Relaxed structures: P63mc AlN(10-10) on Pca21 ZrO2(100)

5 cells of AlN(10-10) on 3 of ZrO2(100), with [0001] along [010]; the film is strained by +1.9% and −1.6% in the plane and +0.1% along its normal. The learned potential PET-MAD placed the film on the substrate, for up to three pairs of terminations. DFT then relaxed up to 6 Å on each side of the interface, with the rest of the substrate held and the rest of the film rigid, and the same atoms of each slab alone.

The interface (70 Al, 70 N, 84 O and 42 Zr atoms), relaxed in r2SCAN+rVV10:
266
Lattice="5.0641 0 0 0 15.2562 0 0 0 50.4" pbc="T T F"
O 0.026 3.837 6.995
O 0.026 8.922 6.995
O 0.026 14.007 6.995
O 2.509 1.144 7.177
O 2.509 6.23 7.177
O 2.509 11.315 7.177
Zr 1.216 2.555 7.944
Zr 1.216 7.64 7.944
Zr 1.216 12.726 7.944
Zr 3.831 5.036 8.1
Zr 3.831 10.122 8.1
Zr 3.831 15.207 8.1
O 2.74 3.485 8.799
O 2.74 8.57 8.799
O 2.74 13.656 8.799
O 0.097 1.267 9.056
O 0.097 6.352 9.056
O 0.097 11.438 9.056
O 0.111 3.8 9.593
O 0.111 8.885 9.593
O 0.111 13.971 9.593
O 2.765 0.863 9.922
O 2.765 5.948 9.922
O 2.765 11.034 9.922
Zr 3.851 2.543 10.541
Zr 3.851 7.628 10.541
Zr 3.851 12.714 10.541
Zr 1.19 5.065 10.829
Zr 1.19 10.15 10.829
Zr 1.19 15.236 10.829
O 2.205 3.311 11.424
O 2.205 8.397 11.424
O 2.205 13.482 11.424
O 4.886 1.264 11.843
O 4.886 6.349 11.843
O 4.886 11.434 11.843
O 4.88 3.803 12.164
O 4.88 8.888 12.164
O 4.88 13.974 12.164
O 2.175 0.709 12.635
O 2.175 5.795 12.635
O 2.175 10.88 12.635
Zr 1.179 2.551 13.171
Zr 1.179 7.636 13.171
Zr 1.179 12.722 13.171
Zr 3.885 0.008 13.495
Zr 3.885 5.094 13.495
Zr 3.885 10.179 13.495
O 2.889 3.252 14.031
O 2.889 8.337 14.031
O 2.889 13.423 14.031
O 0.195 1.272 14.559
O 0.195 6.357 14.559
O 0.195 11.442 14.559
O 0.195 3.814 14.743
O 0.195 8.9 14.743
O 0.195 13.985 14.743
O 2.889 0.709 15.271
O 2.889 5.795 15.271
O 2.889 10.88 15.271
Zr 3.885 2.551 15.807
Zr 3.885 7.636 15.807
Zr 3.885 12.722 15.807
Zr 1.179 0.008 16.131
Zr 1.179 5.094 16.131
Zr 1.179 10.179 16.131
O 2.175 3.252 16.667
O 2.175 8.337 16.667
O 2.175 13.423 16.667
O 4.869 1.272 17.195
O 4.869 6.357 17.195
O 4.869 11.442 17.195
O 4.869 3.814 17.379
O 4.869 8.9 17.379
O 4.869 13.985 17.379
O 2.175 0.709 17.907
O 2.175 5.795 17.907
O 2.175 10.88 17.907
Zr 1.179 2.551 18.443
Zr 1.179 7.636 18.443
Zr 1.179 12.722 18.443
Zr 3.885 0.008 18.767
Zr 3.885 5.094 18.767
Zr 3.885 10.179 18.767
O 2.889 3.252 19.303
O 2.889 8.337 19.303
O 2.889 13.423 19.303
O 0.149 1.263 19.815
O 0.18 6.331 19.78
O 0.177 11.425 19.772
O 0.221 3.798 20.064
O 0.22 8.866 20.081
O 0.186 13.981 20.052
O 2.735 0.851 20.507
O 2.776 5.928 20.5
O 2.797 11.003 20.485
Zr 3.916 2.506 21.092
Zr 3.959 7.539 21.081
Zr 3.934 12.648 21.055
Zr 1.089 0.04 21.416
Zr 1.242 10.099 21.422
Zr 1.206 5.035 21.459
O 2.456 13.77 21.916
O 2.732 8.779 22.041
O 2.676 3.714 22.096
O 4.729 6.065 22.319
O 4.815 11.213 22.303
O 4.58 1.049 22.408
O 0.191 3.522 22.773
O 5.042 13.737 22.789
O 0.224 8.615 22.912
O 1.855 0.908 23.246
O 2.04 10.959 23.26
O 2.011 5.956 23.382
Zr 3.389 14.82 23.488
Zr 3.739 4.768 23.591
Zr 3.755 9.854 23.592
Zr 0.941 12.339 24.174
Zr 0.503 1.966 24.435
Zr 1.043 7.292 24.592
O 2.705 13.383 24.648
O 3.823 3.147 24.846
O 3.092 8.472 24.846
O 4.271 11.393 24.857
O 4.234 0.509 25.032
O 4.308 6.143 24.984
N 1.309 2.964 26.274
N 1.312 12.122 26.331
Al 3.233 12.188 26.265
N 1.453 6.16 26.41
N 1.139 8.993 26.392
N 1.445 0.052 26.476
Al 3.204 3.014 26.514
Al 3.332 6.115 26.536
Al 3.283 0.025 26.552
Al 3.026 9.038 26.568
Al 0.738 4.55 27.203
Al 0.584 10.602 27.209
Al 0.778 13.722 27.24
N 3.885 4.547 27.349
N 3.733 10.613 27.301
N 3.922 13.674 27.271
Al 0.747 1.475 27.399
N 3.899 1.558 27.442
Al 0.661 7.596 27.469
N 3.843 7.597 27.47
N 1.325 4.538 29.048
Al 3.241 4.541 29.133
N 1.264 10.627 29.053
Al 3.18 10.65 29.095
N 1.34 13.684 29.079
Al 3.256 13.675 29.077
N 1.346 1.509 29.169
Al 3.247 1.497 29.185
N 1.314 7.586 29.196
Al 3.211 7.591 29.213
Al 0.702 3.031 30.029
Al 0.696 6.04 30.037
Al 0.671 9.144 30.039
N 3.827 9.137 30.048
Al 0.693 12.16 29.992
N 3.839 12.16 30.019
Al 0.717 15.199 30.02
N 3.865 15.2 30.03
N 3.861 3.034 30.057
N 3.854 6.05 30.054
N 1.315 3.013 31.814
Al 3.225 3.013 31.818
N 1.315 6.065 31.814
Al 3.225 6.065 31.818
N 1.315 9.116 31.814
Al 3.225 9.116 31.818
N 1.315 12.167 31.814
Al 3.225 12.167 31.818
N 1.315 15.218 31.814
Al 3.225 15.218 31.818
Al 0.693 1.488 32.721
N 3.847 1.488 32.725
Al 0.693 4.539 32.721
N 3.847 4.539 32.725
Al 0.693 7.59 32.721
N 3.847 7.591 32.725
Al 0.693 10.642 32.721
N 3.847 10.642 32.725
Al 0.693 13.693 32.721
N 3.847 13.693 32.725
N 1.315 1.488 34.503
Al 3.225 1.488 34.507
N 1.315 4.539 34.503
Al 3.225 4.539 34.507
N 1.315 7.59 34.503
Al 3.225 7.59 34.507
N 1.315 10.642 34.503
Al 3.225 10.642 34.507
N 1.315 13.693 34.503
Al 3.225 13.693 34.507
Al 0.693 3.013 35.41
N 3.847 3.014 35.414
Al 0.693 6.065 35.41
N 3.847 6.065 35.414
Al 0.693 9.116 35.41
N 3.847 9.116 35.414
Al 0.693 12.167 35.41
N 3.847 12.167 35.414
Al 0.693 15.218 35.41
N 3.847 15.219 35.414
N 1.315 3.013 37.192
Al 3.225 3.013 37.196
N 1.315 6.065 37.192
Al 3.225 6.065 37.196
N 1.315 9.116 37.192
Al 3.225 9.116 37.196
N 1.315 12.167 37.192
Al 3.225 12.167 37.196
N 1.315 15.218 37.192
Al 3.225 15.218 37.196
Al 0.693 1.488 38.099
N 3.847 1.488 38.103
Al 0.693 4.539 38.099
N 3.847 4.539 38.103
Al 0.693 7.59 38.099
N 3.847 7.591 38.103
Al 0.693 10.642 38.099
N 3.847 10.642 38.103
Al 0.693 13.693 38.099
N 3.847 13.693 38.103
N 1.322 1.487 39.885
Al 3.237 1.487 39.891
N 1.322 4.538 39.885
Al 3.237 4.538 39.891
N 1.322 7.59 39.885
Al 3.237 7.59 39.891
N 1.322 10.641 39.885
Al 3.237 10.641 39.891
N 1.322 13.692 39.885
Al 3.237 13.692 39.891
Al 0.678 3.013 40.745
Al 0.678 6.064 40.745
Al 0.678 9.115 40.745
Al 0.678 12.167 40.745
Al 0.678 15.218 40.745
N 3.848 3.013 40.782
N 3.848 6.064 40.782
N 3.848 9.115 40.782
N 3.848 12.166 40.782
N 3.848 15.218 40.782
N 1.345 3.012 42.588
Al 3.258 3.013 42.649
N 1.345 6.063 42.588
Al 3.258 6.064 42.649
N 1.345 9.115 42.588
Al 3.258 9.115 42.649
N 1.345 12.166 42.588
Al 3.258 12.166 42.649
N 1.345 15.217 42.588
Al 3.258 15.218 42.649
Al 0.563 1.487 43.224
Al 0.563 4.538 43.224
Al 0.563 7.59 43.224
Al 0.563 10.641 43.224
Al 0.563 13.692 43.224
N 3.88 1.486 43.419
N 3.88 4.538 43.419
N 3.88 7.589 43.419
N 3.88 10.64 43.419
N 3.88 13.691 43.419

The strained slab of P63mc AlN(10-10) alone (70 Al and 70 N atoms), relaxed in r2SCAN+rVV10:
140
Lattice="5.0641 0 0 0 15.2562 0 0 0 30.24" pbc="T T F"
N 1.324 3.019 6.645
N 1.324 6.071 6.645
N 1.324 9.122 6.645
N 1.324 12.173 6.645
N 1.324 15.224 6.645
Al 3.071 3.019 6.848
Al 3.071 6.071 6.848
Al 3.071 9.122 6.848
Al 3.071 12.173 6.848
Al 3.071 15.225 6.848
Al 0.704 1.494 7.417
Al 0.704 4.545 7.417
Al 0.704 7.596 7.417
Al 0.704 10.648 7.417
Al 0.704 13.699 7.417
N 3.856 1.494 7.49
N 3.856 4.545 7.49
N 3.855 7.596 7.49
N 3.855 10.648 7.49
N 3.855 13.699 7.49
N 1.294 1.494 9.287
Al 3.19 1.494 9.323
N 1.294 4.545 9.287
Al 3.19 4.545 9.323
N 1.294 7.596 9.287
Al 3.19 7.597 9.323
N 1.294 10.648 9.287
Al 3.19 10.648 9.323
N 1.294 13.699 9.287
Al 3.19 13.699 9.323
Al 0.684 3.02 10.178
N 3.83 3.019 10.194
Al 0.683 6.071 10.178
N 3.83 6.071 10.193
Al 0.684 9.122 10.178
N 3.83 9.122 10.194
Al 0.683 12.173 10.178
N 3.83 12.173 10.193
Al 0.684 15.225 10.178
N 3.83 15.225 10.194
N 1.293 3.02 11.975
Al 3.203 3.02 11.979
N 1.293 6.071 11.975
Al 3.203 6.071 11.979
N 1.293 9.122 11.975
Al 3.203 9.122 11.979
N 1.293 12.174 11.975
Al 3.203 12.174 11.979
N 1.293 15.225 11.975
Al 3.203 15.225 11.979
Al 0.67 1.494 12.882
N 3.824 1.495 12.886
Al 0.67 4.545 12.882
N 3.824 4.546 12.886
Al 0.67 7.597 12.882
N 3.824 7.597 12.886
Al 0.67 10.648 12.882
N 3.824 10.648 12.886
Al 0.67 13.699 12.882
N 3.824 13.7 12.886
N 1.293 1.494 14.664
Al 3.203 1.494 14.668
N 1.293 4.545 14.664
Al 3.203 4.545 14.668
N 1.293 7.597 14.664
Al 3.203 7.597 14.668
N 1.293 10.648 14.664
Al 3.203 10.648 14.668
N 1.293 13.699 14.664
Al 3.203 13.699 14.668
Al 0.67 3.02 15.571
N 3.824 3.02 15.575
Al 0.67 6.071 15.571
N 3.824 6.072 15.575
Al 0.67 9.122 15.571
N 3.824 9.123 15.575
Al 0.67 12.174 15.571
N 3.824 12.174 15.575
Al 0.67 15.225 15.571
N 3.824 15.225 15.575
N 1.293 3.02 17.353
Al 3.203 3.02 17.357
N 1.293 6.071 17.353
Al 3.203 6.071 17.357
N 1.293 9.122 17.353
Al 3.203 9.122 17.357
N 1.293 12.174 17.353
Al 3.203 12.174 17.357
N 1.293 15.225 17.353
Al 3.203 15.225 17.357
Al 0.67 1.494 18.26
N 3.824 1.495 18.264
Al 0.67 4.545 18.26
N 3.824 4.546 18.264
Al 0.67 7.597 18.26
N 3.824 7.597 18.264
Al 0.67 10.648 18.26
N 3.824 10.648 18.264
Al 0.67 13.699 18.26
N 3.824 13.7 18.264
N 1.299 1.494 20.046
N 1.299 4.545 20.046
N 1.299 7.596 20.046
N 1.299 10.647 20.046
N 1.299 13.699 20.046
Al 3.215 1.494 20.053
Al 3.215 4.545 20.053
Al 3.215 7.596 20.053
Al 3.215 10.647 20.053
Al 3.215 13.698 20.053
Al 0.655 3.019 20.906
N 3.825 3.019 20.944
Al 0.655 6.071 20.906
N 3.825 6.071 20.944
Al 0.655 9.122 20.906
N 3.825 9.122 20.944
Al 0.655 12.173 20.906
N 3.825 12.173 20.944
Al 0.655 15.224 20.906
N 3.825 15.224 20.944
N 1.323 3.019 22.749
N 1.323 6.07 22.749
N 1.323 9.121 22.749
N 1.323 12.172 22.749
N 1.323 15.224 22.749
Al 3.235 3.019 22.811
Al 3.235 6.071 22.811
Al 3.235 9.122 22.811
Al 3.235 12.173 22.811
Al 3.235 15.224 22.811
Al 0.541 1.494 23.385
Al 0.541 4.545 23.385
Al 0.541 7.596 23.385
Al 0.541 10.648 23.385
Al 0.541 13.699 23.385
N 3.857 1.493 23.581
N 3.857 4.544 23.581
N 3.857 7.595 23.581
N 3.857 10.647 23.581
N 3.857 13.698 23.581
